Relaxed structures from a DFT study of the solute Cd on the (111) surface of Ni (Fm-3m); unreconstructed, with the B step (close-packed, with a triangular microfacet), on the vicinal (332) surface with terraces 11.3 Å wide, one Cd per 7.3 Å of step

They can include metastable forms, forms that only their symmetry keeps from distorting, and reference structures, such as a clean host or a free molecule. Many lattices were held, and may come from another functional.

A slab (1 Cd and 80 Ni atoms, net moment 51.9 μB), relaxed in PBEsol with the first 39 atoms held:
81
Lattice="7.3442 0 0 0 11.4825 0 0 0 23.6" pbc="T T F"
Ni 1.224 7.307 5.502
Ni 3.672 7.307 5.502
Ni 6.12 7.307 5.502
Ni 0 9.395 5.871
Ni 2.448 9.395 5.871
Ni 4.896 9.395 5.871
Ni 1.224 0 6.24
Ni 3.672 0 6.24
Ni 6.12 0 6.24
Ni 0 2.088 6.609
Ni 2.448 2.088 6.609
Ni 4.896 2.088 6.609
Ni 1.224 4.175 6.978
Ni 3.672 4.175 6.978
Ni 6.12 4.175 6.978
Ni 0 6.263 7.348
Ni 2.448 6.263 7.348
Ni 4.896 6.263 7.348
Ni 1.224 8.351 7.717
Ni 3.672 8.351 7.717
Ni 6.12 8.351 7.717
Ni 0 10.439 8.086
Ni 2.448 10.439 8.086
Ni 4.896 10.439 8.086
Ni 1.224 1.044 8.455
Ni 3.672 1.044 8.455
Ni 6.12 1.044 8.455
Ni 0 3.132 8.824
Ni 2.448 3.132 8.824
Ni 4.896 3.132 8.824
Ni 1.224 5.219 9.193
Ni 3.672 5.219 9.193
Ni 6.12 5.219 9.193
Ni 0 7.307 9.562
Ni 2.448 7.307 9.562
Ni 4.896 7.307 9.562
Ni 1.224 9.395 9.931
Ni 3.672 9.395 9.931
Ni 6.12 9.395 9.931
Ni 0 11.474 10.3
Ni 2.446 11.481 10.289
Ni 4.898 11.481 10.289
Ni 1.222 2.084 10.661
Ni 3.672 2.088 10.658
Ni 6.122 2.084 10.661
Ni 0 4.171 11.032
Ni 2.447 4.169 11.028
Ni 4.897 4.169 11.028
Ni 1.223 6.255 11.401
Ni 3.672 6.255 11.407
Ni 6.121 6.255 11.401
Ni 0 8.35 11.814
Ni 2.444 8.346 11.785
Ni 4.9 8.346 11.785
Ni 3.672 10.442 12.125
Ni 1.211 10.424 12.168
Ni 6.133 10.424 12.168
Ni 0 1.031 12.5
Ni 2.451 1.038 12.481
Ni 4.893 1.038 12.481
Ni 1.224 3.13 12.859
Ni 3.672 3.136 12.858
Ni 6.12 3.13 12.859
Ni 0 5.25 13.268
Ni 2.452 5.241 13.266
Ni 4.892 5.241 13.266
Ni 1.253 7.271 13.608
Ni 3.672 7.307 13.622
Ni 6.091 7.271 13.608
Ni 2.489 9.4 13.956
Ni 4.855 9.4 13.956
Ni 3.672 0.01 14.312
Ni 1.248 0.056 14.325
Ni 6.097 0.056 14.325
Ni 0 2.08 14.689
Ni 2.452 2.08 14.684
Ni 4.893 2.08 14.684
Cd 0 9.283 14.676
Ni 1.224 4.123 14.982
Ni 3.672 4.115 14.987
Ni 6.12 4.123 14.982

A slab (1 Cd and 80 Ni atoms, net moment 51.6 μB), relaxed in PBEsol with the first 39 atoms held:
81
Lattice="7.3442 0 0 0 11.4825 0 0 0 23.6" pbc="T T F"
Ni 1.224 7.307 5.502
Ni 3.672 7.307 5.502
Ni 6.12 7.307 5.502
Ni 0 9.395 5.871
Ni 2.448 9.395 5.871
Ni 4.896 9.395 5.871
Ni 1.224 0 6.24
Ni 3.672 0 6.24
Ni 6.12 0 6.24
Ni 0 2.088 6.609
Ni 2.448 2.088 6.609
Ni 4.896 2.088 6.609
Ni 1.224 4.175 6.978
Ni 3.672 4.175 6.978
Ni 6.12 4.175 6.978
Ni 0 6.263 7.348
Ni 2.448 6.263 7.348
Ni 4.896 6.263 7.348
Ni 1.224 8.351 7.717
Ni 3.672 8.351 7.717
Ni 6.12 8.351 7.717
Ni 0 10.439 8.086
Ni 2.448 10.439 8.086
Ni 4.896 10.439 8.086
Ni 1.224 1.044 8.455
Ni 3.672 1.044 8.455
Ni 6.12 1.044 8.455
Ni 0 3.132 8.824
Ni 2.448 3.132 8.824
Ni 4.896 3.132 8.824
Ni 1.224 5.219 9.193
Ni 3.672 5.219 9.193
Ni 6.12 5.219 9.193
Ni 0 7.307 9.562
Ni 2.448 7.307 9.562
Ni 4.896 7.307 9.562
Ni 1.224 9.395 9.931
Ni 3.672 9.395 9.931
Ni 6.12 9.395 9.931
Ni 0 0.006 10.291
Ni 2.447 0.004 10.288
Ni 4.897 0.004 10.288
Ni 1.225 2.097 10.677
Ni 3.672 2.099 10.671
Ni 6.12 2.097 10.677
Ni 0 4.173 11.053
Ni 2.442 4.184 11.064
Ni 4.902 4.184 11.064
Ni 1.239 6.275 11.41
Ni 3.672 6.257 11.433
Ni 6.105 6.275 11.41
Ni 0 8.352 11.772
Ni 2.459 8.364 11.757
Ni 4.885 8.364 11.757
Ni 1.223 10.44 12.13
Ni 3.672 10.446 12.125
Ni 6.121 10.44 12.13
Ni 0 1.035 12.505
Ni 2.452 1.026 12.497
Ni 4.892 1.026 12.497
Ni 1.246 3.106 12.911
Ni 3.672 3.125 12.882
Ni 6.098 3.106 12.911
Ni 2.504 5.263 13.341
Ni 4.84 5.263 13.341
Cd 0 5.333 13.562
Ni 3.672 7.366 13.613
Ni 1.283 7.471 13.609
Ni 6.061 7.471 13.609
Ni 0 9.441 13.968
Ni 2.466 9.449 13.964
Ni 4.879 9.449 13.964
Ni 1.223 11.474 14.328
Ni 3.672 11.466 14.328
Ni 6.121 11.474 14.328
Ni 0 2.022 14.714
Ni 2.466 1.992 14.702
Ni 4.878 1.992 14.702
Ni 3.672 4.043 15.029
Ni 1.302 3.935 15.177
Ni 6.042 3.935 15.177

A slab (1 Cd and 80 Ni atoms, net moment 51.8 μB), relaxed in PBEsol with the first 39 atoms held:
81
Lattice="7.3442 0 0 0 11.4825 0 0 0 23.6" pbc="T T F"
Ni 1.224 7.307 5.502
Ni 3.672 7.307 5.502
Ni 6.12 7.307 5.502
Ni 0 9.395 5.871
Ni 2.448 9.395 5.871
Ni 4.896 9.395 5.871
Ni 1.224 0 6.24
Ni 3.672 0 6.24
Ni 6.12 0 6.24
Ni 0 2.088 6.609
Ni 2.448 2.088 6.609
Ni 4.896 2.088 6.609
Ni 1.224 4.175 6.978
Ni 3.672 4.175 6.978
Ni 6.12 4.175 6.978
Ni 0 6.263 7.348
Ni 2.448 6.263 7.348
Ni 4.896 6.263 7.348
Ni 1.224 8.351 7.717
Ni 3.672 8.351 7.717
Ni 6.12 8.351 7.717
Ni 0 10.439 8.086
Ni 2.448 10.439 8.086
Ni 4.896 10.439 8.086
Ni 1.224 1.044 8.455
Ni 3.672 1.044 8.455
Ni 6.12 1.044 8.455
Ni 0 3.132 8.824
Ni 2.448 3.132 8.824
Ni 4.896 3.132 8.824
Ni 1.224 5.219 9.193
Ni 3.672 5.219 9.193
Ni 6.12 5.219 9.193
Ni 0 7.307 9.562
Ni 2.448 7.307 9.562
Ni 4.896 7.307 9.562
Ni 1.224 9.395 9.931
Ni 3.672 9.395 9.931
Ni 6.12 9.395 9.931
Ni 0 11.481 10.292
Ni 2.448 11.481 10.292
Ni 4.896 11.481 10.291
Ni 1.224 2.086 10.665
Ni 3.672 2.086 10.666
Ni 6.12 2.086 10.666
Ni 0.003 4.171 11.044
Ni 2.445 4.171 11.044
Ni 4.896 4.175 11.035
Ni 1.224 6.251 11.414
Ni 3.671 6.259 11.405
Ni 6.122 6.259 11.405
Ni 0.002 8.342 11.781
Ni 2.446 8.342 11.781
Ni 4.896 8.342 11.784
Ni 1.224 10.438 12.139
Ni 3.67 10.432 12.133
Ni 6.122 10.432 12.133
Ni 0.003 1.041 12.504
Ni 2.445 1.041 12.504
Ni 4.896 1.027 12.501
Ni 1.224 3.148 12.896
Ni 3.672 3.131 12.859
Ni 6.12 3.131 12.859
Ni 2.458 5.252 13.274
Ni 4.896 5.271 13.262
Ni 7.335 5.252 13.274
Ni 1.224 7.315 13.619
Ni 3.672 7.324 13.622
Ni 6.121 7.324 13.622
Ni 0.003 9.395 13.961
Ni 2.445 9.395 13.961
Ni 4.896 9.405 13.961
Ni 1.224 11.478 14.326
Ni 3.669 11.468 14.324
Ni 6.123 11.468 14.324
Ni 4.896 2.037 14.686
Ni 2.459 2.052 14.684
Ni 7.334 2.052 14.684
Ni 3.737 4.1 14.979
Ni 6.056 4.1 14.979
Cd 1.224 4.333 15.451

A slab (1 Cd and 81 Ni atoms, net moment 52.7 μB), relaxed in PBEsol with the first 39 atoms held:
82
Lattice="7.3442 0 0 0 11.4825 0 0 0 23.6" pbc="T T F"
Ni 1.224 7.307 5.502
Ni 3.672 7.307 5.502
Ni 6.12 7.307 5.502
Ni 0 9.395 5.871
Ni 2.448 9.395 5.871
Ni 4.896 9.395 5.871
Ni 1.224 0 6.24
Ni 3.672 0 6.24
Ni 6.12 0 6.24
Ni 0 2.088 6.609
Ni 2.448 2.088 6.609
Ni 4.896 2.088 6.609
Ni 1.224 4.175 6.978
Ni 3.672 4.175 6.978
Ni 6.12 4.175 6.978
Ni 0 6.263 7.348
Ni 2.448 6.263 7.348
Ni 4.896 6.263 7.348
Ni 1.224 8.351 7.717
Ni 3.672 8.351 7.717
Ni 6.12 8.351 7.717
Ni 0 10.439 8.086
Ni 2.448 10.439 8.086
Ni 4.896 10.439 8.086
Ni 1.224 1.044 8.455
Ni 3.672 1.044 8.455
Ni 6.12 1.044 8.455
Ni 0 3.132 8.824
Ni 2.448 3.132 8.824
Ni 4.896 3.132 8.824
Ni 1.224 5.219 9.193
Ni 3.672 5.219 9.193
Ni 6.12 5.219 9.193
Ni 0 7.307 9.562
Ni 2.448 7.307 9.562
Ni 4.896 7.307 9.562
Ni 1.224 9.395 9.931
Ni 3.672 9.395 9.931
Ni 6.12 9.395 9.931
Ni 0 11.48 10.293
Ni 2.448 11.479 10.292
Ni 4.897 11.48 10.293
Ni 1.223 2.083 10.663
Ni 3.673 2.083 10.663
Ni 6.12 2.087 10.67
Ni 0.001 4.176 11.044
Ni 2.448 4.171 11.035
Ni 4.895 4.176 11.044
Ni 1.223 6.256 11.413
Ni 3.673 6.256 11.413
Ni 6.12 6.254 11.422
Ni 2.448 8.348 11.774
Ni 4.9 8.347 11.774
Ni 7.341 8.347 11.774
Ni 1.227 10.433 12.145
Ni 3.669 10.433 12.145
Ni 6.12 10.435 12.141
Ni 0.001 1.033 12.505
Ni 2.448 1.034 12.504
Ni 4.896 1.033 12.505
Ni 1.222 3.13 12.861
Ni 3.674 3.13 12.861
Ni 6.12 3.137 12.87
Ni 2.448 5.239 13.261
Ni 4.901 5.256 13.3
Ni 7.34 5.256 13.3
Ni 6.12 7.33 13.618
Ni 1.208 7.351 13.605
Ni 3.689 7.351 13.605
Ni 2.448 9.4 13.989
Ni 4.901 9.41 13.968
Ni 7.339 9.41 13.968
Ni 1.223 11.48 14.332
Ni 3.673 11.48 14.332
Ni 6.12 11.48 14.332
Ni 0 2.062 14.688
Ni 2.448 2.056 14.687
Ni 4.896 2.062 14.688
Ni 1.224 4.093 15.019
Ni 3.672 4.093 15.019
Ni 6.12 4.101 15.006
Cd 2.448 6.369 15.68

A slab (1 Cd and 81 Ni atoms, net moment 53 μB), relaxed in PBEsol with the first 39 atoms held:
82
Lattice="7.3442 0 0 0 11.4825 0 0 0 23.6" pbc="T T F"
Ni 1.224 7.307 5.502
Ni 3.672 7.307 5.502
Ni 6.12 7.307 5.502
Ni 0 9.395 5.871
Ni 2.448 9.395 5.871
Ni 4.896 9.395 5.871
Ni 1.224 0 6.24
Ni 3.672 0 6.24
Ni 6.12 0 6.24
Ni 0 2.088 6.609
Ni 2.448 2.088 6.609
Ni 4.896 2.088 6.609
Ni 1.224 4.175 6.978
Ni 3.672 4.175 6.978
Ni 6.12 4.175 6.978
Ni 0 6.263 7.348
Ni 2.448 6.263 7.348
Ni 4.896 6.263 7.348
Ni 1.224 8.351 7.717
Ni 3.672 8.351 7.717
Ni 6.12 8.351 7.717
Ni 0 10.439 8.086
Ni 2.448 10.439 8.086
Ni 4.896 10.439 8.086
Ni 1.224 1.044 8.455
Ni 3.672 1.044 8.455
Ni 6.12 1.044 8.455
Ni 0 3.132 8.824
Ni 2.448 3.132 8.824
Ni 4.896 3.132 8.824
Ni 1.224 5.219 9.193
Ni 3.672 5.219 9.193
Ni 6.12 5.219 9.193
Ni 0 7.307 9.562
Ni 2.448 7.307 9.562
Ni 4.896 7.307 9.562
Ni 1.224 9.395 9.931
Ni 3.672 9.395 9.931
Ni 6.12 9.395 9.931
Ni 2.45 0.001 10.291
Ni 4.896 0.001 10.291
Ni 7.342 0.001 10.291
Ni 1.224 2.088 10.669
Ni 3.674 2.087 10.671
Ni 6.118 2.087 10.671
Ni 0 4.174 11.039
Ni 2.448 4.174 11.039
Ni 4.896 4.173 11.039
Ni 1.224 6.259 11.425
Ni 3.672 6.256 11.416
Ni 6.121 6.256 11.416
Ni 0.001 8.344 11.785
Ni 2.447 8.344 11.785
Ni 4.896 8.345 11.785
Ni 1.224 10.437 12.127
Ni 3.671 10.437 12.137
Ni 6.121 10.437 12.137
Ni 0 1.031 12.504
Ni 2.449 1.031 12.504
Ni 4.896 1.028 12.512
Ni 1.224 3.135 12.867
Ni 3.672 3.136 12.867
Ni 6.12 3.136 12.867
Ni -0.001 5.259 13.286
Ni 2.449 5.259 13.286
Ni 4.896 5.257 13.284
Ni 1.224 7.322 13.638
Ni 3.675 7.316 13.623
Ni 6.117 7.316 13.623
Ni 2.471 9.395 13.958
Ni 4.896 9.401 13.965
Ni 7.321 9.395 13.958
Ni 1.224 0.022 14.33
Ni 3.674 11.479 14.341
Ni 6.118 11.479 14.341
Ni 2.452 2.068 14.691
Ni 4.896 2.063 14.69
Ni 7.341 2.068 14.691
Ni 1.224 4.111 14.99
Ni 3.673 4.111 14.991
Ni 6.119 4.111 14.991
Cd 1.224 9.72 16.2

A slab (1 Cd and 81 Ni atoms, net moment 53.1 μB), relaxed in PBEsol with the first 39 atoms held:
82
Lattice="7.3442 0 0 0 11.4825 0 0 0 23.6" pbc="T T F"
Ni 1.224 7.307 5.502
Ni 3.672 7.307 5.502
Ni 6.12 7.307 5.502
Ni 0 9.395 5.871
Ni 2.448 9.395 5.871
Ni 4.896 9.395 5.871
Ni 1.224 0 6.24
Ni 3.672 0 6.24
Ni 6.12 0 6.24
Ni 0 2.088 6.609
Ni 2.448 2.088 6.609
Ni 4.896 2.088 6.609
Ni 1.224 4.175 6.978
Ni 3.672 4.175 6.978
Ni 6.12 4.175 6.978
Ni 0 6.263 7.348
Ni 2.448 6.263 7.348
Ni 4.896 6.263 7.348
Ni 1.224 8.351 7.717
Ni 3.672 8.351 7.717
Ni 6.12 8.351 7.717
Ni 0 10.439 8.086
Ni 2.448 10.439 8.086
Ni 4.896 10.439 8.086
Ni 1.224 1.044 8.455
Ni 3.672 1.044 8.455
Ni 6.12 1.044 8.455
Ni 0 3.132 8.824
Ni 2.448 3.132 8.824
Ni 4.896 3.132 8.824
Ni 1.224 5.219 9.193
Ni 3.672 5.219 9.193
Ni 6.12 5.219 9.193
Ni 0 7.307 9.562
Ni 2.448 7.307 9.562
Ni 4.896 7.307 9.562
Ni 1.224 9.395 9.931
Ni 3.672 9.395 9.931
Ni 6.12 9.395 9.931
Ni 0 0.001 10.292
Ni 2.451 0.001 10.291
Ni 4.893 0.001 10.291
Ni 1.226 2.089 10.668
Ni 3.672 2.088 10.669
Ni 6.119 2.089 10.668
Ni 0 4.174 11.039
Ni 2.448 4.174 11.04
Ni 4.896 4.174 11.04
Ni 1.224 6.255 11.417
Ni 3.672 6.256 11.415
Ni 6.12 6.255 11.417
Ni 0 8.344 11.782
Ni 2.447 8.346 11.788
Ni 4.897 8.346 11.788
Ni 1.224 10.437 12.131
Ni 3.672 10.434 12.148
Ni 6.12 10.437 12.131
Ni 0 1.036 12.497
Ni 2.447 1.033 12.505
Ni 4.897 1.033 12.505
Ni 1.222 3.134 12.869
Ni 3.672 3.135 12.868
Ni 6.122 3.134 12.869
Ni 0 5.258 13.285
Ni 2.449 5.259 13.285
Ni 4.895 5.259 13.285
Ni 1.227 7.316 13.623
Ni 3.672 7.321 13.624
Ni 6.118 7.316 13.623
Ni 0 9.38 13.953
Ni 2.448 9.399 13.975
Ni 4.896 9.399 13.975
Ni 1.242 0.007 14.328
Ni 3.672 0 14.335
Ni 6.102 0.007 14.328
Ni 0 2.061 14.701
Ni 2.451 2.068 14.691
Ni 4.893 2.068 14.691
Ni 1.224 4.11 14.991
Ni 3.672 4.112 14.992
Ni 6.121 4.11 14.991
Cd 0 10.401 16.321
